Relaxed structures from a DFT study of Be on In's site at the In core of the 90° Shockley partial in InP (F-43m)

They can include metastable forms and reference structures, such as a clean host or a free molecule. Learned potentials proposed many of the starting structures, and made any amorphous part.

The defect in the dipole's cell (BeIn287P288, net moment 1 μB), relaxed in r2SCAN:
576
Lattice="20.4103 -20.5032 0.021 22.9027 20.5032 -0.0398 0 0 16.707" pbc="T T T"
P 21.226 -17.522 0.022
In 23.62 -16.66 0.025
P 16.279 -14.097 0.022
P 23.509 -14.102 0.011
In 18.695 -13.239 0.019
P 11.419 -10.676 0.03
P 18.67 -10.674 0.009
In 13.842 -9.806 0.007
In 30.686 -6.462 0.008
In 8.964 -6.362 0.022
P 37.67 -3.901 0.015
P 8.877 -3.796 0.024
In 3.969 -2.984 0.019
In 1.128 0.427 0.02
P 36.876 2.929 0.006
In 39.284 3.841 -0.008
P 17.408 6.395 -0.011
P 24.599 6.419 -0.016
P 31.885 6.352 0.036
In 34.312 7.237 0.006
In 19.806 7.257 -0.017
In 27.024 7.262 -0.007
P 19.827 9.813 -0.005
P 27.058 9.826 -0.007
In 15.043 10.635 0.02
In 22.225 10.683 -0.014
In 29.478 10.684 0.01
P 22.179 13.242 -0.014
P 29.452 13.252 -0.008
In 17.378 14.057 -0.002
In 24.584 14.099 -0.017
P 24.461 16.656 -0.027
In 19.622 17.503 -0.017
P 3.561 -0.443 0.088
In 8.299 0.419 0.053
In 31.88 3.768 0.097
P 15 13.179 0.073
In 33.112 -3.064 0.225
P 33.821 -0.652 0.761
P 15.638 -0.301 1.836
P 12.748 -3.735 1.95
P 35.981 -0.535 1.899
In 11.558 0.641 1.916
In 12.671 -6.32 2.039
In 15.246 -2.859 1.994
P 29.999 -0.506 1.993
P 22.933 -0.431 2.041
In 18.127 0.431 2.033
In 25.382 0.441 1.972
P 25.705 2.988 2.046
P 11.407 3.134 2.049
In 13.858 3.845 2.022
In 9.06 7.294 2.031
P 17.626 -17.513 2.11
In 20.032 -16.652 2.111
P 19.913 -14.094 2.103
P 27.085 -14.06 2.073
In 15.027 -13.275 2.112
In 22.317 -13.243 2.099
P 15.036 -10.69 2.102
P 22.283 -10.686 2.089
P 29.451 -10.674 2.071
In 31.867 -9.9 2.078
In 10.214 -9.776 2.122
In 17.46 -9.823 2.1
In 24.681 -9.824 2.086
P 31.852 -7.367 2.077
P 17.515 -7.252 2.097
P 24.714 -7.27 2.078
P 10.229 -7.185 2.11
In 19.944 -6.406 2.085
In 27.114 -6.425 2.074
P 27.211 -3.87 2.061
P 5.233 -3.816 2.119
P 20.096 -3.845 2.084
In 22.522 -2.972 2.065
In 29.61 -3.048 2.07
In 36.506 -3.027 2.112
In 7.652 -2.918 2.146
In 4.821 0.433 2.143
In 40.865 0.437 2.067
P 4.405 2.976 2.086
P 18.476 2.977 2.057
In 35.562 3.69 2.106
In 28.168 3.811 2.056
In 6.761 3.9 2.052
In 20.88 3.851 2.057
P 35.51 6.301 2.082
P 13.847 6.393 2.051
P 20.993 6.407 2.072
P 28.243 6.383 2.073
In 30.68 7.227 2.129
In 16.236 7.251 2.077
In 23.398 7.277 2.071
P 16.24 9.795 2.1
P 23.433 9.836 2.076
P 30.705 9.813 2.098
In 18.629 10.665 2.082
In 25.846 10.695 2.078
P 18.579 13.216 2.086
P 25.815 13.258 2.075
In 20.966 14.087 2.075
In 28.231 14.124 2.082
P 20.839 16.64 2.064
In 23.225 17.508 2.06
P 22.869 20.057 2.061
In 34.226 -6.502 2.203
P 33.04 2.861 2.231
P 34.164 -3.972 2.344
P 7.297 -0.368 2.256
In 32.34 0.375 2.552
P 12.364 -0.487 4.012
In 28.813 0.423 4.03
In 37.219 0.413 3.998
P 30.646 -4.072 4.14
P 16.398 -3.747 4.134
In 11.61 -2.969 4.111
In 26.086 -2.989 4.148
P 26.425 -0.443 4.117
P 39.692 -0.436 4.144
In 21.722 0.44 4.123
In 14.754 0.462 4.12
P 14.942 3.005 4.149
P 22.066 2.986 4.14
In 24.493 3.851 4.133
P 10.257 6.514 4.129
In 12.675 7.263 4.142
P 21.234 -17.519 4.198
In 23.63 -16.661 4.198
P 16.286 -14.099 4.194
P 23.51 -14.106 4.187
In 18.7 -13.241 4.191
In 25.901 -13.248 4.18
P 11.421 -10.685 4.201
P 18.677 -10.678 4.183
P 25.855 -10.698 4.173
In 28.251 -9.867 4.163
In 13.835 -9.774 4.18
In 21.091 -9.829 4.178
P 21.137 -7.27 4.17
P 28.249 -7.328 4.163
P 13.86 -7.185 4.16
In 30.665 -6.592 4.168
In 23.543 -6.404 4.164
In 9.023 -6.264 4.204
In 16.298 -6.33 4.158
P 37.708 -3.884 4.188
P 23.679 -3.849 4.155
P 9.047 -3.652 4.213
In 3.944 -2.99 4.197
In 18.88 -2.962 4.153
P 3.571 -0.444 4.185
P 19.261 -0.419 4.154
In 1.157 0.433 4.168
P 29.356 2.941 4.17
P 36.876 2.966 4.183
P 7.879 3.104 4.166
In 39.296 3.841 4.156
In 17.341 3.852 4.155
In 10.243 3.992 4.183
P 31.882 6.335 4.237
P 17.41 6.403 4.169
P 24.608 6.415 4.151
In 34.313 7.225 4.17
In 19.807 7.262 4.161
In 27.031 7.272 4.155
P 12.654 9.804 4.154
P 19.827 9.815 4.167
P 27.075 9.843 4.161
In 15.054 10.626 4.194
In 22.224 10.683 4.165
In 29.499 10.72 4.176
P 15.028 13.163 4.24
P 22.176 13.238 4.164
P 29.503 13.303 4.166
In 17.393 14.069 4.177
In 24.578 14.094 4.162
P 24.445 16.649 4.153
In 19.656 17.527 4.153
In 31.863 3.747 4.312
In 32.94 -3.12 4.432
In 8.375 0.591 4.415
P 32.262 -0.631 5.07
In 10.845 0.595 5.747
P 30.187 -0.638 5.918
P 36.182 -0.48 6.145
P 17.514 -7.228 6.238
In 19.944 -6.397 6.249
P 27.196 -3.893 6.245
P 20.086 -3.839 6.232
In 29.597 -3.129 6.215
In 22.512 -2.972 6.236
P 22.895 -0.429 6.215
In 40.901 0.44 6.211
In 25.313 0.461 6.214
P 11.438 3.047 6.201
P 18.49 2.979 6.246
P 25.677 3.002 6.233
In 20.896 3.847 6.235
In 13.824 3.881 6.249
In 28.125 3.851 6.224
P 13.841 6.425 6.235
P 20.999 6.407 6.246
In 9.064 7.297 6.236
In 23.405 7.269 6.241
P 25.803 13.24 6.249
In 28.216 14.099 6.25
P 20.85 16.649 6.245
In 23.236 17.52 6.247
P 22.923 20.074 6.239
P 17.619 -17.513 6.29
In 20.028 -16.654 6.289
P 19.909 -14.095 6.283
P 27.087 -14.062 6.282
In 15.074 -13.224 6.28
In 22.315 -13.246 6.278
P 15.053 -10.653 6.266
P 22.28 -10.688 6.269
P 29.454 -10.667 6.257
In 31.867 -9.882 6.268
In 10.216 -9.78 6.288
In 17.473 -9.795 6.261
In 24.679 -9.827 6.26
P 24.709 -7.274 6.255
P 31.855 -7.342 6.277
P 10.229 -7.19 6.288
In 34.244 -6.513 6.345
In 27.112 -6.445 6.253
In 12.668 -6.318 6.276
P 5.203 -3.849 6.278
P 12.74 -3.729 6.289
In 36.521 -3.027 6.266
In 7.609 -2.931 6.287
In 15.243 -2.907 6.278
P 7.01 -0.435 6.336
In 4.636 0.426 6.317
In 18.11 0.437 6.282
P 4.383 2.983 6.276
In 35.655 3.842 6.286
In 6.75 3.893 6.28
P 28.229 6.412 6.252
P 35.559 6.406 6.266
In 16.238 7.26 6.262
In 30.666 7.253 6.297
P 16.244 9.805 6.282
P 23.433 9.828 6.251
P 30.699 9.83 6.27
In 18.637 10.663 6.257
In 25.845 10.68 6.251
P 18.594 13.211 6.257
In 20.977 14.095 6.254
P 34.199 -3.972 6.445
P 15.646 -0.366 6.359
P 33.232 2.93 6.414
In 33.876 0.446 6.767
P 10.565 -0.448 8.086
In 29.11 0.432 8.144
P 26.61 -0.427 8.224
In 37.374 0.398 8.2
P 25.878 -10.651 8.35
In 28.28 -9.809 8.343
P 21.13 -7.255 8.344
P 28.306 -7.259 8.344
P 13.893 -7.232 8.34
In 16.329 -6.387 8.345
In 23.541 -6.394 8.341
P 30.791 -3.874 8.339
P 16.471 -3.829 8.332
P 23.683 -3.832 8.327
In 18.919 -2.984 8.334
In 26.093 -2.957 8.318
In 11.269 -2.921 8.281
P 19.351 -0.45 8.315
P 39.772 -0.447 8.317
In 21.754 0.447 8.307
P 7.936 2.982 8.341
P 22.072 2.993 8.327
P 29.387 2.974 8.289
P 15.015 3.106 8.337
In 10.29 3.902 8.301
In 17.389 3.912 8.338
In 24.491 3.868 8.324
In 39.3 3.853 8.346
P 10.258 6.446 8.306
P 24.599 6.422 8.337
P 17.447 6.451 8.346
In 12.658 7.261 8.324
In 19.839 7.293 8.338
In 27.022 7.263 8.345
P 12.654 9.796 8.329
P 19.842 9.842 8.349
P 27.053 9.825 8.346
In 22.24 10.696 8.342
P 29.44 13.241 8.346
P 22.187 13.251 8.345
In 17.396 14.039 8.344
In 24.591 14.102 8.341
P 24.465 16.658 8.336
In 19.645 17.499 8.335
P 21.228 -17.518 8.382
In 23.619 -16.653 8.383
P 16.283 -14.088 8.376
P 23.516 -14.095 8.368
In 18.699 -13.227 8.37
In 25.897 -13.199 8.357
P 11.416 -10.671 8.384
P 18.669 -10.66 8.358
In 13.841 -9.805 8.362
In 21.087 -9.818 8.354
In 8.949 -6.379 8.379
In 30.714 -6.44 8.359
P 37.697 -3.919 8.351
P 8.853 -3.821 8.383
In 3.97 -2.984 8.38
In 1.151 0.432 8.4
In 8.178 0.409 8.424
P 36.888 2.936 8.362
In 31.873 3.77 8.442
P 31.882 6.354 8.385
In 34.307 7.245 8.355
In 15.048 10.638 8.371
In 29.473 10.677 8.361
P 15.01 13.182 8.421
P 3.574 -0.442 8.453
In 14.55 0.598 8.528
In 33.197 -3.086 8.607
P 33.941 -0.616 9.221
In 12.078 0.596 9.839
P 35.996 -0.622 10.118
P 12.755 -3.718 10.297
P 30.02 -0.5 10.311
In 25.379 0.448 10.319
P 27.088 -14.063 10.43
P 22.284 -10.68 10.44
P 29.451 -10.675 10.426
In 31.867 -9.908 10.44
In 24.683 -9.818 10.438
P 31.85 -7.372 10.434
P 24.716 -7.263 10.427
In 19.938 -6.402 10.437
In 27.118 -6.417 10.425
In 12.672 -6.3 10.394
P 27.219 -3.86 10.405
P 20.088 -3.841 10.433
In 22.515 -2.966 10.414
In 29.621 -3.044 10.416
In 15.28 -2.919 10.409
P 22.935 -0.425 10.386
In 18.278 0.432 10.434
In 40.862 0.446 10.433
P 4.399 2.976 10.445
P 11.436 3.038 10.379
P 18.515 2.987 10.421
P 25.705 2.994 10.4
In 35.545 3.71 10.441
In 28.165 3.819 10.408
In 6.757 3.895 10.404
In 20.907 3.862 10.422
In 13.794 3.95 10.395
P 35.507 6.314 10.432
P 21.007 6.418 10.429
P 28.242 6.388 10.427
P 13.849 6.478 10.427
In 9.065 7.292 10.384
In 16.253 7.273 10.434
In 23.41 7.283 10.43
P 23.438 9.841 10.434
P 30.706 9.818 10.45
In 18.639 10.675 10.44
In 25.85 10.695 10.436
P 18.585 13.224 10.446
P 25.815 13.257 10.434
In 20.973 14.092 10.434
In 28.23 14.12 10.44
P 20.841 16.646 10.428
In 23.228 17.513 10.421
P 22.867 20.062 10.434
P 17.632 -17.507 10.467
In 20.039 -16.645 10.469
P 19.913 -14.088 10.456
In 15.028 -13.269 10.464
In 22.318 -13.238 10.453
P 15.035 -10.685 10.457
In 10.215 -9.77 10.477
In 17.458 -9.813 10.453
P 10.233 -7.181 10.464
P 17.507 -7.241 10.454
P 5.23 -3.822 10.478
In 36.516 -3.134 10.456
In 7.651 -2.927 10.511
P 15.906 -0.432 10.465
In 4.802 0.432 10.523
In 30.678 7.234 10.478
P 16.249 9.814 10.455
In 34.23 -6.541 10.559
P 7.255 -0.386 10.645
P 33.028 2.879 10.583
P 34.167 -4.007 10.731
In 32.333 0.404 10.942
P 12.368 -0.422 12.23
P 39.569 -0.437 12.443
In 28.819 0.42 12.359
In 37.077 0.415 12.397
P 16.275 -14.106 12.547
P 23.508 -14.107 12.542
In 18.692 -13.246 12.543
In 25.9 -13.249 12.531
P 18.672 -10.683 12.534
P 25.852 -10.699 12.525
In 28.248 -9.87 12.517
In 13.833 -9.768 12.536
In 21.086 -9.83 12.529
P 21.134 -7.271 12.52
P 28.244 -7.331 12.514
P 13.861 -7.178 12.515
In 30.66 -6.6 12.525
In 23.539 -6.402 12.514
In 16.305 -6.343 12.543
P 30.634 -4.08 12.489
P 23.676 -3.846 12.5
In 18.894 -2.967 12.518
In 26.082 -2.984 12.491
In 11.652 -2.883 12.46
P 26.427 -0.438 12.461
In 1.155 0.432 12.545
In 21.795 0.441 12.51
P 29.354 2.94 12.518
P 14.942 2.982 12.458
P 22.084 2.992 12.508
P 36.849 2.965 12.515
P 7.891 3.094 12.511
In 17.33 3.843 12.501
In 39.287 3.833 12.504
In 24.506 3.857 12.496
In 10.268 3.961 12.46
P 17.414 6.398 12.52
P 24.616 6.419 12.511
P 10.261 6.493 12.473
In 34.311 7.229 12.527
In 12.671 7.263 12.531
In 19.808 7.262 12.515
In 27.038 7.275 12.514
P 12.65 9.803 12.525
P 19.828 9.816 12.525
P 27.082 9.846 12.519
In 22.225 10.683 12.522
In 29.504 10.725 12.531
P 22.176 13.24 12.523
P 29.514 13.309 12.52
In 17.39 14.055 12.542
In 24.578 14.095 12.519
P 24.445 16.65 12.513
In 19.631 17.526 12.505
P 21.236 -17.519 12.557
In 23.632 -16.661 12.556
P 11.422 -10.682 12.557
In 9.035 -6.248 12.556
P 37.692 -3.894 12.569
P 16.417 -3.771 12.555
P 9.079 -3.639 12.563
In 3.945 -2.992 12.554
P 3.573 -0.444 12.574
P 19.367 -0.437 12.554
In 14.761 0.421 12.572
P 31.877 6.352 12.588
In 15.053 10.614 12.553
P 15.026 13.149 12.604
In 31.851 3.77 12.667
In 32.923 -3.131 12.805
In 8.376 0.579 12.768
P 32.226 -0.641 13.392
In 10.893 0.645 13.987
P 30.161 -0.652 14.259
P 36.095 -0.484 14.538
In 40.809 0.429 14.543
P 11.441 3.077 14.529
P 17.603 -17.518 14.637
In 20.018 -16.663 14.64
P 19.9 -14.103 14.635
P 27.086 -14.069 14.633
In 22.307 -13.252 14.63
In 15.068 -13.23 14.636
P 15.051 -10.659 14.618
P 22.273 -10.693 14.621
P 29.449 -10.68 14.609
In 31.859 -9.888 14.632
In 10.221 -9.773 14.644
In 17.475 -9.812 14.621
In 24.671 -9.832 14.61
P 31.842 -7.353 14.637
P 24.699 -7.279 14.605
P 10.24 -7.18 14.641
P 17.525 -7.249 14.608
In 27.101 -6.453 14.604
In 19.951 -6.404 14.609
In 12.676 -6.293 14.626
P 27.173 -3.901 14.59
P 5.213 -3.848 14.63
P 20.102 -3.848 14.594
P 12.756 -3.701 14.641
In 29.571 -3.146 14.564
In 22.526 -2.976 14.595
In 36.482 -3.025 14.64
In 7.625 -2.944 14.625
P 22.935 -0.436 14.604
In 18.142 0.427 14.621
In 25.347 0.457 14.584
P 4.397 2.98 14.63
P 18.479 2.975 14.598
P 25.688 3.001 14.594
In 13.858 3.799 14.588
In 20.885 3.846 14.592
In 28.134 3.846 14.585
In 35.633 3.826 14.646
In 6.763 3.888 14.619
P 13.852 6.362 14.601
P 20.996 6.403 14.601
P 28.235 6.409 14.609
P 35.555 6.394 14.617
In 16.23 7.246 14.609
In 9.065 7.284 14.573
In 23.403 7.268 14.598
P 16.241 9.791 14.641
P 23.433 9.827 14.606
P 30.704 9.837 14.627
In 18.631 10.658 14.615
In 25.846 10.68 14.606
P 18.584 13.209 14.625
P 25.807 13.24 14.603
In 20.966 14.098 14.608
In 28.222 14.099 14.602
P 20.831 16.656 14.597
In 23.22 17.523 14.598
P 22.854 20.073 14.576
In 34.231 -6.526 14.703
In 15.259 -2.858 14.68
P 7.062 -0.443 14.725
In 4.675 0.426 14.693
In 30.669 7.259 14.658
P 34.171 -3.993 14.808
P 15.659 -0.305 14.847
P 33.207 2.94 14.754
In 33.745 0.439 15.14
P 10.808 -0.372 16.463
In 29.134 0.42 16.512
In 11.302 -2.911 16.646
P 26.633 -0.436 16.592
In 37.306 0.37 16.631
P 29.396 2.965 16.648
In 10.277 3.923 16.61
In 25.89 -13.207 16.705
P 25.866 -10.661 16.701
In 21.086 -9.825 16.71
In 28.267 -9.828 16.693
P 21.134 -7.264 16.702
P 28.284 -7.281 16.695
P 13.894 -7.232 16.688
In 16.332 -6.394 16.703
In 23.544 -6.401 16.697
P 30.733 -3.911 16.689
P 16.488 -3.838 16.696
P 23.688 -3.84 16.686
In 18.935 -2.986 16.69
In 26.097 -2.963 16.678
P 19.338 -0.449 16.688
P 39.729 -0.447 16.671
In 21.749 0.441 16.675
Be 15.236 0.711 16.688
P 14.964 2.825 16.673
P 7.943 2.98 16.693
P 22.065 2.988 16.681
In 17.308 3.848 16.68
In 24.488 3.863 16.68
P 10.259 6.458 16.659
In 12.671 7.238 16.669
P 12.655 9.776 16.684
